Relaxed structures from a DFT study of these cases:
- MoCl5 adsorbed on a full inhibitor layer of aniline (bound by aniline → C6H6N* + H*; 4.5 per nm²) on bare C54-TiSi2(001)
- the reaction [C6H6N]* + MoCl5 → Cl* + [C6H6N]MoCl4 at a full inhibitor layer of aniline (bound by aniline → C6H6N* + H*; 4.5 per nm²) on bare C54-TiSi2(001)
- the reaction MoCl5 → MoCl4* + Cl* at a full inhibitor layer of aniline (bound by aniline → C6H6N* + H*; 4.5 per nm²) on bare C54-TiSi2(001)
- MoCl5 adsorbed on a full inhibitor layer of aniline (bound by aniline → C6H6N* + H*; 4.5 per nm²), less one molecule per cell, on bare C54-TiSi2(001)
- the reaction MoCl5 → MoCl4* + Cl* at a full inhibitor layer of aniline (bound by aniline → C6H6N* + H*; 4.5 per nm²), less one molecule per cell, on bare C54-TiSi2(001)

They can include metastable forms and reference structures, such as a clean host or a free molecule. Learned potentials proposed many of the starting structures, and made any amorphous part.

A slab (C36Cl5H42MoN6Si64Ti32, net moment 0.9 μB), relaxed in r2SCAN+rVV10 with the first 48 atoms held:
186
Lattice="12.5473 0 0 -1.763 12.492 0 0 0 25" pbc="T T F"
Si 4.962 0.254 6
Ti 2.242 0.781 6
Si 12.07 1.307 6
Si 9.447 1.816 6
Ti 6.727 2.342 6
Si 4.008 2.869 6
Si 1.384 3.377 6
Ti 11.212 3.904 6
Si 8.493 4.43 6
Si 5.869 4.939 6
Ti 3.15 5.465 6
Si 0.43 5.992 6
Si 10.354 6.5 6
Ti 7.634 7.027 6
Si 4.915 7.553 6
Si 2.292 8.062 6
Ti -0.428 8.588 6
Si 9.4 9.115 6
Si 6.776 9.623 6
Ti 4.057 10.15 6
Si 1.338 10.676 6
Si -1.286 11.184 6
Ti 8.542 11.711 6
Si 5.822 12.238 6
Ti 0 0 8.127
Si 9.828 0.527 8.127
Si 7.204 1.035 8.127
Ti 4.485 1.562 8.127
Si 1.765 2.088 8.127
Si 11.689 2.596 8.127
Ti 8.97 3.123 8.127
Si 6.25 3.65 8.127
Si 3.627 4.158 8.127
Ti 0.907 4.684 8.127
Si 10.735 5.211 8.127
Si 8.112 5.719 8.127
Ti 5.392 6.246 8.127
Si 2.673 6.773 8.127
Si 0.049 7.281 8.127
Ti 9.877 7.808 8.127
Si 7.158 8.334 8.127
Si 4.534 8.842 8.127
Ti 1.815 9.369 8.127
Si -0.905 9.896 8.127
Si 9.019 10.404 8.127
Ti 6.299 10.931 8.127
Si 3.58 11.457 8.127
Si 0.956 11.965 8.127
Ti 10.766 1.57 10.203
Si 5.414 2.611 10.231
Si 4.453 5.252 10.246
Si 10.783 8.885 10.221
Si 7.244 11.973 10.234
Si 3.576 0.488 10.269
Si 0.918 1.034 10.327
Si 8.042 2.061 10.269
Ti 2.72 3.111 10.285
Si 0.028 3.6 10.263
Si 9.906 4.14 10.298
Si 1.811 5.706 10.31
Ti -0.87 6.22 10.293
Si 8.938 6.748 10.309
Ti 3.56 7.844 10.28
Si 0.885 8.313 10.281
Ti 8.1 9.372 10.27
Si 5.386 9.814 10.257
Si 2.743 10.407 10.313
Ti 0.055 10.911 10.251
Si 9.898 11.455 10.349
Ti 4.53 12.472 10.284
Ti 7.19 4.665 10.4
Si 6.301 7.284 10.354
Si 11.247 7.735 12.237
Si 10.988 0.316 12.297
Si 5.804 1.477 12.294
Si 3.242 1.717 12.338
Si 10.213 2.828 12.323
Si 3.989 6.454 12.252
Si 8.664 8.052 12.323
Si 0.655 9.596 12.322
Si 5.016 11.001 12.264
Ti 4.883 3.893 12.366
Si 2.295 4.423 12.449
Si -0.512 4.752 12.357
Si 7.708 10.726 12.373
Si -0.204 12.252 12.36
Ti 8.454 0.67 12.549
Si 7.721 3.189 12.546
Ti 0.456 2.316 12.627
Ti 9.283 5.401 12.563
Si 6.606 6.048 12.601
Ti 1.175 6.924 12.621
Si 3.094 9.067 12.582
Ti 10.378 10.085 12.572
Ti 2.391 11.721 12.637
Ti 5.809 8.554 12.657
H 11.919 0.727 13.415
H 0.013 5.602 13.524
H 8.723 10.326 13.52
H -1.064 11.677 13.478
H 3.444 4.048 13.59
H 5.73 5.008 13.561
N 7.92 3.873 14.19
N 3.909 8.802 14.188
H 7.112 4.463 14.391
N 8.325 0.543 14.5
N 0.871 7.327 14.535
H 4.098 9.753 14.495
N 0.535 2.225 14.59
H 3.273 6.109 14.62
Mo 8.035 7.292 14.577
H 0.873 8.341 14.648
N 2.677 11.866 14.589
H 7.507 1.111 14.733
Cl 10.09 6.01 14.706
H 3.623 12.239 14.705
H 12.099 2.039 14.802
Cl 6.71 9.272 14.788
Cl 10.837 9.668 14.808
H 9.004 11.961 14.922
H 3.103 2.835 15.068
H 10.426 3.35 15.202
H 0.855 4.719 15.228
H 0.13 11.357 15.15
C 3.808 8.045 15.404
C 8.295 3.396 15.479
C 3.495 6.695 15.501
C 8.827 0.024 15.683
C 1.225 2.062 15.777
Cl 6.418 6.11 15.763
C 0.53 6.787 15.762
C 2.143 11.614 15.846
C 8.344 11.956 15.779
C 2.569 2.433 15.919
C 9.61 3.217 15.902
C 0.55 5.408 16.008
C 0.786 11.322 16.008
H 6.237 3.387 16.09
C 7.263 3.259 16.419
H 4.44 9.763 16.521
H 0.215 8.715 16.638
C 4.134 8.728 16.58
C 3.454 6.067 16.737
Cl 8.816 7.953 16.718
C 8.035 0.04 16.838
H 7.095 0.573 16.8
H 12.086 1.182 16.784
H 3.196 5.018 16.781
C 0.208 7.65 16.82
C 0.561 1.528 16.896
H 3.998 11.85 16.894
H 9.736 10.898 16.989
C 8.764 11.368 16.96
C 2.946 11.634 16.997
C 3.197 2.326 17.15
H 4.235 2.628 17.244
C 9.877 2.968 17.243
C 0.244 4.928 17.27
H -0.773 10.766 17.348
C 0.28 11 17.257
H 0.309 3.866 17.458
H 10.904 2.869 17.566
C 7.539 3.034 17.757
C 4.089 8.104 17.814
C 3.735 6.764 17.902
C 6.693 11.942 18.016
C 1.194 1.437 18.122
C -0.11 7.161 18.071
C 7.941 11.337 18.082
C 8.855 2.901 18.178
C 2.437 11.308 18.241
C 2.514 1.851 18.264
C -0.1 5.791 18.305
C 1.097 10.972 18.381
H 6.723 2.969 18.469
H 4.333 8.672 18.704
H 3.688 6.265 18.862
H -0.364 7.854 18.865
H 6.046 11.967 18.887
H 0.656 1.025 18.969
H 8.271 10.845 18.988
H 3.096 11.305 19.102
H 3.014 1.775 19.221
H 9.085 2.74 19.224
H -0.345 5.396 19.284
H 0.69 10.71 19.35

A slab (C36Cl5H42MoN6Si64Ti32, net moment 0.9 μB), relaxed in r2SCAN+rVV10 with the first 48 atoms held:
186
Lattice="12.5473 0 0 -1.763 12.492 0 0 0 25" pbc="T T F"
Si 4.962 0.254 6
Ti 2.242 0.781 6
Si 12.07 1.307 6
Si 9.447 1.816 6
Ti 6.727 2.342 6
Si 4.008 2.869 6
Si 1.384 3.377 6
Ti 11.212 3.904 6
Si 8.493 4.43 6
Si 5.869 4.939 6
Ti 3.15 5.465 6
Si 0.43 5.992 6
Si 10.354 6.5 6
Ti 7.634 7.027 6
Si 4.915 7.553 6
Si 2.292 8.062 6
Ti -0.428 8.588 6
Si 9.4 9.115 6
Si 6.776 9.623 6
Ti 4.057 10.15 6
Si 1.338 10.676 6
Si -1.286 11.184 6
Ti 8.542 11.711 6
Si 5.822 12.238 6
Ti 0 0 8.127
Si 9.828 0.527 8.127
Si 7.204 1.035 8.127
Ti 4.485 1.562 8.127
Si 1.765 2.088 8.127
Si 11.689 2.596 8.127
Ti 8.97 3.123 8.127
Si 6.25 3.65 8.127
Si 3.627 4.158 8.127
Ti 0.907 4.684 8.127
Si 10.735 5.211 8.127
Si 8.112 5.719 8.127
Ti 5.392 6.246 8.127
Si 2.673 6.773 8.127
Si 0.049 7.281 8.127
Ti 9.877 7.808 8.127
Si 7.158 8.334 8.127
Si 4.534 8.842 8.127
Ti 1.815 9.369 8.127
Si -0.905 9.896 8.127
Si 9.019 10.404 8.127
Ti 6.299 10.931 8.127
Si 3.58 11.457 8.127
Si 0.956 11.965 8.127
Ti 10.778 1.555 10.202
Si 5.42 2.62 10.216
Si 10.773 8.878 10.224
Si 5.388 9.81 10.248
Si 7.242 11.966 10.237
Si 3.572 0.505 10.252
Si 0.922 1.045 10.33
Si 8.053 2.044 10.264
Ti 2.725 3.127 10.264
Si 0.032 3.609 10.267
Si 9.907 4.119 10.309
Si 4.44 5.267 10.253
Si 1.801 5.717 10.314
Ti -0.877 6.22 10.291
Si 8.939 6.73 10.307
Ti 3.553 7.846 10.285
Si 0.875 8.318 10.279
Ti 8.098 9.361 10.266
Si 2.729 10.405 10.305
Ti 0.042 10.937 10.315
Si 9.886 11.459 10.335
Ti 4.53 12.467 10.277
Ti 7.191 4.66 10.39
Si 6.303 7.276 10.355
Si 11.223 7.72 12.245
Si 11.002 0.265 12.293
Si 5.815 1.484 12.268
Si 3.236 1.748 12.301
Si 10.226 2.775 12.34
Si 3.991 6.468 12.276
Si 8.641 8.019 12.319
Si 0.629 9.577 12.325
Si 4.985 10.987 12.25
Ti 4.885 3.886 12.351
Si 2.294 4.429 12.443
Si -0.564 4.75 12.353
Si 7.654 10.696 12.359
Si 7.699 3.163 12.512
Ti 10.258 10.039 12.541
Si -0.122 12.363 12.453
Ti 8.471 0.653 12.553
Ti 0.488 2.349 12.616
Ti 9.26 5.359 12.577
Si 6.579 6.029 12.605
Ti 1.159 6.929 12.629
Ti 5.794 8.549 12.637
Si 3.059 9.059 12.608
Ti 2.425 11.727 12.596
H 12.11 0.568 13.297
H 0.011 5.558 13.519
H 8.65 10.277 13.532
H 3.467 4.061 13.561
H 5.756 4.952 13.567
H -0.393 12.075 13.883
N 8.009 3.883 14.124
N 3.85 8.887 14.225
H 7.221 4.474 14.399
N 8.291 0.323 14.475
H 4.728 0.449 14.523
N 0.76 7.303 14.541
H 4.074 9.847 14.478
N 2.517 12.02 14.54
H 7.302 0.53 14.644
N 0.63 2.219 14.571
Mo 7.981 7.276 14.56
H 0.648 8.309 14.646
Cl 10.048 6.018 14.709
H 3.184 6.235 14.748
Cl 10.929 10.054 14.735
H 12.238 1.862 14.768
Cl 6.652 9.23 14.771
H 9.112 12.33 15.015
H 10.524 3.404 15.145
H 3.041 3.28 15.164
H 1.081 4.747 15.246
C 8.387 3.266 15.359
C 3.778 8.179 15.463
H 0.946 10.09 15.492
C 3.44 6.84 15.608
C 7.053 12.286 15.639
C 1.346 2.087 15.749
C 0.357 6.716 15.727
C 9.701 3.107 15.783
Cl 6.446 6.003 15.81
C 8.425 12.066 15.811
H 6.319 3.077 15.904
C 2.293 11.708 15.871
C 2.58 2.717 15.965
C 0.568 5.355 15.982
C 7.345 2.932 16.234
C 1.474 10.641 16.259
H -0.538 8.512 16.483
H 4.419 9.941 16.514
H 5.266 0.837 16.599
H 12.407 0.823 16.648
Cl 8.818 8.071 16.631
C 4.142 8.899 16.608
H 5.131 12.066 16.559
C -0.294 7.483 16.706
C 6.195 11.917 16.686
C 0.793 1.348 16.812
C 3.412 6.26 16.868
C 2.919 12.458 16.88
H 3.113 5.226 16.959
C 8.901 11.489 16.977
C 9.96 2.643 17.07
H 9.96 11.282 17.071
C 3.164 2.702 17.223
C 0.167 4.802 17.186
H 10.986 2.542 17.397
H 4.1 3.231 17.377
H 0.375 3.76 17.385
C 7.611 2.486 17.517
C 1.333 10.316 17.598
C 8.926 2.347 17.945
C -0.705 6.919 17.899
C 4.146 8.307 17.858
H 0.716 9.475 17.881
C 6.674 11.352 17.851
C 3.762 6.981 17.999
C 8.037 11.134 18.007
C 1.388 1.329 18.06
H 6.79 2.253 18.186
C -0.472 5.573 18.151
C 2.805 12.106 18.213
C 2.563 2.038 18.286
H 11.308 7.528 18.619
C 2.011 11.028 18.582
H 5.976 11.065 18.63
H 4.436 8.895 18.72
H 0.925 0.765 18.862
H 9.143 2 18.947
H 8.422 10.662 18.902
H 5.086 0.198 18.965
H 3.743 6.51 18.974
H 11.752 5.124 19.082
H 3.021 2.045 19.266
H 1.914 10.746 19.623

A slab (C36H42N6Si64Ti32), relaxed in r2SCAN+rVV10 with the first 48 atoms held:
180
Lattice="12.5473 0 0 -1.763 12.492 0 0 0 27.5" pbc="T T F"
Si 4.962 0.254 6
Ti 2.242 0.781 6
Si 12.07 1.307 6
Si 9.447 1.816 6
Ti 6.727 2.342 6
Si 4.008 2.869 6
Si 1.384 3.377 6
Ti 11.212 3.904 6
Si 8.493 4.43 6
Si 5.869 4.939 6
Ti 3.15 5.465 6
Si 0.43 5.992 6
Si 10.354 6.5 6
Ti 7.634 7.027 6
Si 4.915 7.553 6
Si 2.292 8.062 6
Ti -0.428 8.588 6
Si 9.4 9.115 6
Si 6.776 9.623 6
Ti 4.057 10.15 6
Si 1.338 10.676 6
Si -1.286 11.184 6
Ti 8.542 11.711 6
Si 5.822 12.238 6
Ti 0 0 8.127
Si 9.828 0.527 8.127
Si 7.204 1.035 8.127
Ti 4.485 1.562 8.127
Si 1.765 2.088 8.127
Si 11.689 2.596 8.127
Ti 8.97 3.123 8.127
Si 6.25 3.65 8.127
Si 3.627 4.158 8.127
Ti 0.907 4.684 8.127
Si 10.735 5.211 8.127
Si 8.112 5.719 8.127
Ti 5.392 6.246 8.127
Si 2.673 6.773 8.127
Si 0.049 7.281 8.127
Ti 9.877 7.808 8.127
Si 7.158 8.334 8.127
Si 4.534 8.842 8.127
Ti 1.815 9.369 8.127
Si -0.905 9.896 8.127
Si 9.019 10.404 8.127
Ti 6.299 10.931 8.127
Si 3.58 11.457 8.127
Si 0.956 11.965 8.127
Ti 10.758 1.55 10.2
Si 5.402 2.625 10.248
Si 10.812 8.834 10.238
Si 5.403 9.846 10.249
Ti 6.287 0.011 10.287
Si 3.555 0.495 10.282
Si 0.909 1.046 10.334
Si 8.055 2.069 10.268
Ti 2.689 3.124 10.304
Si 0.001 3.598 10.28
Si 9.93 4.107 10.313
Si 4.452 5.252 10.251
Si 1.809 5.729 10.295
Ti -0.863 6.206 10.33
Si 8.948 6.748 10.286
Si 6.313 7.312 10.255
Ti 3.589 7.851 10.268
Si 0.905 8.312 10.293
Ti 8.11 9.37 10.301
Si 2.751 10.413 10.314
Ti 0.043 10.912 10.28
Si 9.879 11.465 10.287
Si 7.232 11.953 10.287
Ti 7.19 4.672 10.356
Si 4.977 11.044 12.236
Si 10.985 0.241 12.289
Si 5.78 1.491 12.322
Si 3.191 1.731 12.347
Si 10.257 2.768 12.33
Si 3.947 6.469 12.269
Si 11.086 7.642 12.302
Ti 4.879 3.903 12.401
Si 2.252 4.453 12.431
Si -0.55 4.784 12.441
Si 6.438 6.033 12.353
Si 8.54 7.936 12.365
Si 0.593 9.534 12.363
Ti 10.362 10.117 12.404
Si -0.306 12.163 12.414
Si 7.753 3.312 12.519
Ti 9.421 5.45 12.525
Ti 5.838 8.565 12.511
Si 7.705 10.628 12.493
Ti 8.459 0.746 12.554
Ti 1.277 6.974 12.569
Si 3.141 9.097 12.575
Ti 2.341 11.696 12.627
Ti 0.401 2.323 12.679
H 11.969 0.737 13.365
H 3.409 4.079 13.577
H 5.866 5.021 13.6
H 10.998 5.341 13.636
H 8.87 10.203 13.621
H -1.133 11.41 13.56
N 8.247 4.323 14.064
N 4.27 8.962 14.072
H 7.437 4.909 14.279
N 8.101 0.428 14.474
N 0.85 6.616 14.479
H 4.385 9.897 14.46
H 1.365 5.747 14.628
N 2.355 11.792 14.593
H 4.225 0.307 14.741
H 7.155 0.732 14.697
N 0.456 2.286 14.68
H 12.049 2.001 14.905
C 4.85 8.004 14.944
H -0.876 8.621 14.904
H 6.712 9.105 14.946
H 8.899 12.488 15.022
H 2.941 3.22 15.116
H 1.702 9.235 15.117
C 8.553 3.666 15.304
H 10.64 4.159 15.312
H 3.102 6.81 15.273
C 6.205 8.193 15.263
C 4.161 6.909 15.473
C 6.835 12.184 15.531
H 6.504 3.097 15.594
C 0.046 6.802 15.59
C -0.847 7.881 15.694
C 8.215 12.006 15.712
C 9.834 3.66 15.839
C 2.255 11.189 15.838
C 1.18 2.223 15.852
C 2.474 2.759 15.977
C 7.504 3.08 16.02
C 1.933 9.832 15.991
C 6.872 7.272 16.074
C 4.831 6.014 16.289
H 7.918 7.43 16.314
H 4.897 11.724 16.358
C 5.969 11.593 16.47
H 0.794 5.049 16.601
C 6.187 6.185 16.588
H 4.278 5.188 16.721
C 0.107 5.89 16.662
C 10.886 8.019 16.806
C 8.703 11.261 16.775
H 4.483 0.506 16.902
H 12.189 1.151 16.914
H 10.198 8.856 16.855
H 9.777 11.157 16.896
C 0.622 1.61 16.996
C 2.499 11.941 17.001
C 10.059 3.075 17.082
C 3.14 2.729 17.195
H 6.695 5.478 17.232
C 7.736 2.492 17.253
H 4.14 3.146 17.262
H 1.633 8.206 17.343
C 1.894 9.254 17.251
H 11.057 3.102 17.502
C 6.462 10.848 17.529
C 7.834 10.672 17.69
H 6.918 2.029 17.795
C 9.022 2.484 17.788
C -0.696 6.05 17.779
C 10.951 7.109 17.857
C 1.295 1.589 18.205
H 5.764 10.396 18.226
C 2.558 2.163 18.323
C 2.454 11.358 18.256
C 2.161 10.005 18.391
H 8.221 10.091 18.52
H -0.624 5.336 18.592
H 9.209 2.018 18.748
H 10.316 7.228 18.727
H 0.833 1.11 19.061
H 2.644 11.968 19.132
H 3.086 2.148 19.269
H 2.125 9.544 19.37

A slab (C36H42N6Si64Ti32), relaxed in r2SCAN+rVV10 with the first 48 atoms held:
180
Lattice="12.5473 0 0 -1.763 12.492 0 0 0 27.5" pbc="T T F"
Si 4.962 0.254 6
Ti 2.242 0.781 6
Si 12.07 1.307 6
Si 9.447 1.816 6
Ti 6.727 2.342 6
Si 4.008 2.869 6
Si 1.384 3.377 6
Ti 11.212 3.904 6
Si 8.493 4.43 6
Si 5.869 4.939 6
Ti 3.15 5.465 6
Si 0.43 5.992 6
Si 10.354 6.5 6
Ti 7.634 7.027 6
Si 4.915 7.553 6
Si 2.292 8.062 6
Ti -0.428 8.588 6
Si 9.4 9.115 6
Si 6.776 9.623 6
Ti 4.057 10.15 6
Si 1.338 10.676 6
Si -1.286 11.184 6
Ti 8.542 11.711 6
Si 5.822 12.238 6
Ti 0 0 8.127
Si 9.828 0.527 8.127
Si 7.204 1.035 8.127
Ti 4.485 1.562 8.127
Si 1.765 2.088 8.127
Si 11.689 2.596 8.127
Ti 8.97 3.123 8.127
Si 6.25 3.65 8.127
Si 3.627 4.158 8.127
Ti 0.907 4.684 8.127
Si 10.735 5.211 8.127
Si 8.112 5.719 8.127
Ti 5.392 6.246 8.127
Si 2.673 6.773 8.127
Si 0.049 7.281 8.127
Ti 9.877 7.808 8.127
Si 7.158 8.334 8.127
Si 4.534 8.842 8.127
Ti 1.815 9.369 8.127
Si -0.905 9.896 8.127
Si 9.019 10.404 8.127
Ti 6.299 10.931 8.127
Si 3.58 11.457 8.127
Si 0.956 11.965 8.127
Ti 10.753 1.546 10.214
Si 6.314 7.299 10.242
Si 10.815 8.837 10.242
Si 5.395 9.861 10.242
Ti 6.287 0.004 10.298
Si 3.565 0.481 10.275
Si 0.913 1.039 10.332
Si 8.065 2.069 10.272
Si 5.397 2.614 10.255
Ti 2.681 3.127 10.33
Si -0.001 3.606 10.293
Si 9.931 4.12 10.298
Si 4.442 5.249 10.253
Si 1.805 5.735 10.294
Ti -0.862 6.217 10.337
Si 8.953 6.748 10.287
Ti 3.593 7.853 10.278
Si 0.902 8.321 10.295
Ti 8.105 9.374 10.301
Si 2.742 10.42 10.316
Ti 0.042 10.913 10.26
Si 9.878 11.451 10.261
Si 7.229 11.954 10.268
Ti 7.192 4.665 10.351
Si 11.037 0.205 12.271
Si 5.845 1.512 12.349
Si 3.235 1.698 12.334
Si 10.286 2.815 12.312
Si 6.399 6.014 12.339
Si 3.942 6.46 12.276
Si 11.069 7.648 12.319
Si 0.607 9.588 12.349
Si 5.006 11.026 12.261
Ti 4.856 3.891 12.412
Si 8.515 7.943 12.364
Ti 5.817 8.543 12.445
Ti 10.334 10.127 12.402
Si -0.313 12.161 12.402
Ti 8.486 0.732 12.547
Si 7.782 3.32 12.515
Si 2.242 4.504 12.473
Si -0.509 4.804 12.455
Ti 9.43 5.46 12.513
Si 7.716 10.659 12.468
Ti 1.29 6.972 12.574
Si 3.191 9.117 12.579
Ti 2.347 11.712 12.634
Ti 0.408 2.281 12.674
H 11.827 0.766 13.459
H -1.193 11.413 13.521
H 3.383 4.088 13.609
H 5.864 4.983 13.603
H 11.007 5.372 13.633
H 8.79 10.203 13.645
N 8.262 4.362 14.065
N 4.328 8.816 14.094
H 7.416 4.899 14.269
N 8.78 0.583 14.489
N 0.722 7.006 14.453
H 0.324 7.944 14.524
H 4.385 9.758 14.483
N 2.52 11.793 14.599
N 0.612 2.17 14.656
H 9.259 1.434 14.778
H 6.272 7.169 14.842
H 3.284 12.445 14.787
H 3.224 2.675 14.866
H 12.189 2.092 14.968
H 0.161 10.657 15.045
H 10.708 4.07 15.201
C 4.292 7.911 15.221
C 8.591 3.705 15.292
H 5.311 11.276 15.361
C 7.283 12.076 15.42
H 2.002 4.899 15.453
C 5.408 7.122 15.499
C 0.42 6.34 15.629
H 11.095 0.148 15.691
C 1.424 1.893 15.741
C 2.791 2.213 15.743
H 6.532 3.247 15.682
C 9.902 3.595 15.748
C 2.088 11.246 15.793
C 6.299 11.154 15.79
H 2.381 8.571 15.932
C 0.826 10.636 15.9
C 8.553 11.953 16.002
C 7.549 3.162 16.053
C 1.176 5.246 16.064
H 11.291 7.608 16.089
C 3.236 7.937 16.126
C -0.633 6.793 16.445
C 5.452 6.335 16.643
C 6.567 10.153 16.715
H 4.619 2.297 16.84
H 6.332 5.734 16.849
H -0.145 1.027 16.941
C 0.9 1.31 16.912
C 3.572 2.013 16.868
C 10.162 2.93 16.945
C 8.826 10.948 16.917
C 2.896 11.281 16.945
H 3.861 11.775 16.899
H 5.779 9.467 17.005
C 0.415 10.065 17.094
C 7.816 2.508 17.245
H -0.568 9.613 17.154
H 11.182 2.874 17.301
C 0.937 4.68 17.307
C 3.286 7.161 17.276
C 7.833 10.04 17.281
H 9.821 10.878 17.344
C 4.385 6.349 17.535
H 1.571 3.872 17.65
C 9.128 2.379 17.691
C 11.669 6.211 17.677
H 7.001 2.083 17.82
C 1.69 1.101 18.03
C 3.032 1.465 18.027
H 2.452 7.19 17.967
H 8.039 9.259 18.002
C -0.08 5.162 18.125
C 2.485 10.688 18.126
C 1.242 10.07 18.213
H 10.85 6.573 18.288
H 4.41 5.736 18.428
H 9.342 1.854 18.614
H 1.252 0.647 18.912
H 3.648 1.305 18.903
H 3.142 10.712 18.989
H -0.255 4.718 19.098
H 0.917 9.61 19.138
